Relaxed structures from a DFT study of gaseous BeBr2; name: beryllium dibromide

They can include metastable forms and fragments. An ion may have rearranged or come apart. Learned potentials proposed many of the starting structures.

The neutral form of BeBr2 (1 Be and 2 Br atoms, singlet), relaxed in ωB97X-D3(BJ):
3
pbc="F F F"
Be 0 0.001 0
Br 1.808 -0.208 0.706
Br -1.808 0.207 -0.706

The cation of BeBr2 (1 Be and 2 Br atoms, charge +1, doublet), relaxed in ωB97X-D3(BJ):
3
pbc="F F F"
Be 0.021 -0.023 0.054
Br 0.746 -0.796 1.63
Br -0.767 0.819 -1.684

The anion of BeBr2 (1 Be and 2 Br atoms, charge -1, doublet), relaxed in ωB97X-D3(BJ):
3
pbc="F F F"
Be -0.12 0.535 0.456
Br 1.74 -0.458 0.437
Br -1.62 -0.077 -0.893
